Relaxed structures: I41/amd Sn(110) on I4/mcm W2B(211)

5 cells of Sn(110) on 2 of W2B(211), with [1-10] along [11-3]; the film is strained by +2.6% and −1.5% in the plane and −0.1% along its normal. The learned potential PET-MAD placed the film on the substrate, for up to three pairs of terminations. DFT then relaxed up to 6 Å on each side of the interface, with the rest of the substrate held and the rest of the film rigid, and the same atoms of each slab alone.

The interface (B24Sn30W48), relaxed in r2SCAN+rVV10:
102
Lattice="3.6976 7.2473 0 -5.4687 7.2473 0 0 0 38.4" pbc="T T F"
B 0.942 3.391 7.156
B 0.056 10.638 7.156
W -1.242 6.94 7.38
W 3.341 6.94 7.38
W -1.359 3.904 7.493
W -2.245 11.151 7.493
B -0.114 2.01 7.575
W -3.366 8.649 7.629
W 1.217 8.649 7.629
B -0.999 9.258 7.575
W -3.578 5.61 7.834
W 1.005 5.61 7.834
B -2.519 7.131 9.287
B 2.064 7.131 9.287
W 0.876 3.412 9.45
W -0.01 10.659 9.45
W -1.306 5.152 9.717
W -4.766 7.669 9.659
W -0.183 7.668 9.659
W -2.192 12.4 9.717
W -1.438 2.178 10.008
W -2.324 9.425 10.008
B -3.567 5.696 10.189
B 1.016 5.696 10.189
B -0.362 3.785 11.433
B -1.248 11.033 11.433
W -2.463 7.218 11.575
W 2.12 7.218 11.575
W 0.79 1.816 11.944
W -2.604 4.214 11.897
W 1.979 4.214 11.897
W -0.096 9.064 11.944
W -0.188 6.051 12.295
W -1.073 13.299 12.295
B -1.502 2.155 12.47
B -2.387 9.402 12.47
B -3.62 7.693 13.569
B 0.963 7.693 13.569
W -0.351 3.796 13.745
W -1.236 11.043 13.745
W -0.436 0.784 14.091
W -1.313 8.041 14.094
W -2.548 5.642 14.154
W 2.035 5.633 14.16
W -3.535 9.876 14.506
W 1.047 9.874 14.5
B -0.226 6.021 14.644
B -1.11 13.271 14.637
B -1.557 4.207 15.848
B -2.455 11.43 15.904
W 0.894 7.647 15.969
W -3.705 7.651 15.979
W 0.761 4.666 16.333
W -0.135 11.911 16.321
W -0.4 2.211 16.361
W -1.287 9.465 16.375
W 3.165 6.433 16.624
W -1.426 6.475 16.613
B 1.064 9.943 16.806
B -3.514 9.972 16.831
B -4.955 7.942 18.01
B -0.35 7.995 17.973
W -1.575 4.258 18.184
W -2.47 11.479 18.305
W 1.958 8.443 18.484
W -2.645 8.45 18.481
W -3.778 5.969 18.594
W 0.791 6.044 18.571
W 0.661 2.923 18.795
W -0.159 10.162 18.796
B -1.501 6.434 18.884
B 3.145 6.517 18.892
Sn -0.546 7.847 20.561
Sn -4.633 7.975 20.575
Sn -1.601 2.971 20.787
Sn 1.519 4.725 20.837
Sn -1.041 11.591 20.963
Sn -1.766 5.07 22.924
Sn 1.627 7.893 22.958
Sn -4.679 6.44 23.095
Sn -1.44 9.381 23.097
Sn 1.202 3.414 23.331
Sn 0.278 6.063 25
Sn 0.678 10.507 24.961
Sn -2.662 7.566 25.119
Sn -0.318 1.701 25.164
Sn -2.284 11.899 25.164
Sn -0.179 3.95 27.155
Sn -3.106 5.399 27.155
Sn 3.133 6.849 27.155
Sn 0.206 8.298 27.155
Sn -2.721 9.748 27.155
Sn -1.836 2.497 29.256
Sn 1.476 5.396 29.256
Sn -1.45 6.845 29.256
Sn -4.378 8.295 29.256
Sn -1.065 11.194 29.256
Sn 1.312 3.221 31.268
Sn -1.615 4.671 31.268
Sn -4.542 6.12 31.268
Sn 1.698 7.57 31.268
Sn -1.229 9.019 31.268

The strained slab of I41/amd Sn(110) alone (Sn30), relaxed in r2SCAN+rVV10:
30
Lattice="3.6976 7.2473 0 -5.4687 7.2473 0 0 0 24" pbc="T T F"
Sn -1.205 2.742 6.864
Sn 2.105 5.639 6.866
Sn -0.822 7.093 6.861
Sn -3.754 8.54 6.864
Sn -0.44 11.442 6.862
Sn 1.172 3.567 8.781
Sn -1.755 5.019 8.775
Sn -4.684 6.467 8.781
Sn 1.558 7.916 8.778
Sn -1.372 9.367 8.776
Sn -0.018 1.859 10.997
Sn 0.367 6.208 10.995
Sn -2.558 7.656 10.995
Sn 0.753 10.555 10.994
Sn -2.173 12.005 10.997
Sn -0.364 4.089 12.998
Sn -3.291 5.538 12.998
Sn 2.948 6.988 12.998
Sn 0.021 8.437 12.998
Sn -2.906 9.887 12.998
Sn 1.292 5.535 15.099
Sn -1.635 6.984 15.099
Sn -4.562 8.434 15.099
Sn 1.677 9.883 15.099
Sn -1.25 11.332 15.099
Sn 1.128 3.36 17.112
Sn -1.799 4.809 17.112
Sn 1.513 7.708 17.112
Sn -1.414 9.158 17.112
Sn -1.029 13.506 17.112
